Relaxed crystal structures

NaLi4H5 (R-3m), relaxed in r2SCAN:
{"group": "R-3m", "cell": {"a": 2.958, "c": 36.324}, "sites": [["Na", "3a", 0, 0, 0], ["Li", "6c", 0, 0, 0.1984], ["Li", "6c", 0, 0, 0.4048], ["H", "6c", 0, 0, 0.1032], ["H", "6c", 0, 0, 0.2932], ["H", "3b", 0, 0, 0.5]]}

NaIrCdH6 (F-43m), relaxed in r2SCAN:
{"group": "F-43m", "cell": {"a": 7.267}, "sites": [["Ir", "4a", 0, 0, 0], ["Cd", "4b", 0.5, 0.5, 0.5], ["Na", "4c", 0.25, 0.25, 0.25], ["H", "24f", 0.2294, 0, 0]]}

Na2MgRuH6 (Fm-3m), relaxed in r2SCAN:
{"group": "Fm-3m", "cell": {"a": 7.255}, "sites": [["Na", "8c", 0.25, 0.25, 0.25], ["Mg", "4a", 0, 0, 0], ["Ru", "4b", 0.5, 0.5, 0.5], ["H", "24e", 0.2645, 0, 0]]}

KNaMg2H6 (R32), relaxed in r2SCAN:
{"group": "R32", "cell": {"a": 5.531, "c": 13.554}, "sites": [["Na", "3a", 0, 0, 0], ["K", "3b", 0, 0, 0.5], ["Mg", "6c", 0, 0, 0.25], ["H", "9d", 0.4791, 0, 0], ["H", "9e", 0.5101, 0, 0.5]]}

NaIrTl2H6 (Fm-3m), relaxed in r2SCAN:
{"group": "Fm-3m", "cell": {"a": 8.113}, "sites": [["Ir", "4a", 0, 0, 0], ["Na", "4b", 0.5, 0.5, 0.5], ["Tl", "8c", 0.25, 0.25, 0.25], ["H", "24e", 0.2071, 0, 0]]}

K2NaIrH6 (Fm-3m), relaxed in r2SCAN:
{"group": "Fm-3m", "cell": {"a": 8.02}, "sites": [["Ir", "4a", 0, 0, 0], ["Na", "4b", 0.5, 0.5, 0.5], ["K", "8c", 0.25, 0.25, 0.25], ["H", "24e", 0.2097, 0, 0]]}

Na4Mg3ZnH12 (P-1), relaxed in r2SCAN:
{"group": "P-1", "cell": {"a": 5.347, "b": 7.519, "c": 5.288, "alpha": 90, "beta": 90.04, "gamma": 89.7}, "sites": [["Zn", "1b", 0, 0, 0.5], ["Mg", "1d", 0.5, 0, 0], ["Mg", "1g", 0, 0.5, 0.5], ["Mg", "1e", 0.5, 0.5, 0], ["Na", "2i", 0.0261, 0.2419, 0.9944], ["Na", "2i", 0.5289, 0.2423, 0.5046], ["H", "2i", 0.4783, 0.2486, 0.0776], ["H", "2i", 0.9831, 0.2393, 0.4304], ["H", "2i", 0.2759, 0.0359, 0.7082], ["H", "2i", 0.295, 0.4597, 0.7035], ["H", "2i", 0.7954, 0.4579, 0.7954], ["H", "2i", 0.7904, 0.0355, 0.7762]]}

Na4Mg3CdH12 (P-1), relaxed in r2SCAN:
{"group": "P-1", "cell": {"a": 5.466, "b": 7.675, "c": 5.364, "alpha": 90.04, "beta": 90.03, "gamma": 90.03}, "sites": [["Cd", "1b", 0, 0, 0.5], ["Mg", "1d", 0.5, 0, 0], ["Mg", "1g", 0, 0.5, 0.5], ["Mg", "1e", 0.5, 0.5, 0], ["Na", "2i", 0.0366, 0.2514, 0.9924], ["Na", "2i", 0.5348, 0.2519, 0.5059], ["H", "2i", 0.4724, 0.2506, 0.0843], ["H", "2i", 0.9725, 0.2548, 0.4144], ["H", "2i", 0.3058, 0.0439, 0.7014], ["H", "2i", 0.2908, 0.455, 0.7081], ["H", "2i", 0.7903, 0.4549, 0.792], ["H", "2i", 0.7974, 0.0431, 0.8078]]}

Na4Mg3CdH12 (P21/c), relaxed in r2SCAN:
{"group": "P2_1/n", "cell": {"a": 7.666, "b": 7.669, "c": 7.662, "beta": 88.91}, "sites": [["Cd", "2a", 0, 0, 0], ["Mg", "2b", 0.5, 0, 0], ["Mg", "2c", 0.5, 0, 0.5], ["Mg", "2d", 0, 0, 0.5], ["Na", "4e", 0.7722, 0.2507, 0.2647], ["Na", "4e", 0.2644, 0.2502, 0.2705], ["H", "4e", 0.4435, 0.25, 0.0285], ["H", "4e", 0.0291, 0.2546, 0.9432], ["H", "4e", 0.0467, 0.0448, 0.2538], ["H", "4e", 0.5462, 0.0447, 0.7493], ["H", "4e", 0.7447, 0.0447, 0.0471], ["H", "4e", 0.2493, 0.0444, 0.5462]]}

K4Na4Mg7CdH24 (C2/m), relaxed in r2SCAN:
{"group": "C2/m", "cell": {"a": 11.126, "b": 11.131, "c": 7.822, "beta": 90.01}, "sites": [["K", "8j", 0.0002, 0.2495, 0.2499], ["Na", "4i", 0.2479, 0, 0.7524], ["Na", "4i", 0.2493, 0, 0.2493], ["Mg", "2a", 0, 0, 0], ["Mg", "2b", 0, 0.5, 0], ["Mg", "2c", 0, 0, 0.5], ["Mg", "4e", 0.25, 0.25, 0], ["Mg", "4f", 0.25, 0.25, 0.5], ["Cd", "2d", 0, 0.5, 0.5], ["H", "4i", 0.0238, 0, 0.7502], ["H", "4i", 0.4686, 0, 0.7543], ["H", "8j", 0.1265, 0.1234, 0.0207], ["H", "8j", 0.1263, 0.1234, 0.479], ["H", "8j", 0.1266, 0.3763, 0.973], ["H", "8j", 0.1282, 0.3741, 0.5274], ["H", "8j", 0.2478, 0.2777, 0.2497]]}

K2Na6Mg7ZnH24 (R-3), relaxed in r2SCAN:
{"group": "R-3", "cell": {"a": 10.832, "c": 13.299}, "sites": [["Zn", "3a", 0, 0, 0], ["Mg", "3b", 0, 0, 0.5], ["Mg", "9d", 0.5, 0, 0.5], ["Mg", "9e", 0.5, 0, 0], ["K", "6c", 0, 0, 0.2486], ["Na", "18f", 0.6737, 0.8404, 0.0804], ["H", "18f", 0.8399, 0.9479, 0.9197], ["H", "18f", 0.0241, 0.7637, 0.7271], ["H", "18f", 0.9775, 0.2398, 0.7735], ["H", "18f", 0.166, 0.0451, 0.5849]]}

KNa3Mg4H12 (Im-3), relaxed in r2SCAN:
{"group": "Im-3", "cell": {"a": 7.708}, "sites": [["K", "2a", 0, 0, 0], ["Na", "6b", 0, 0.5, 0.5], ["Mg", "8c", 0.25, 0.25, 0.25], ["H", "24g", 0, 0.2137, 0.2845]]}
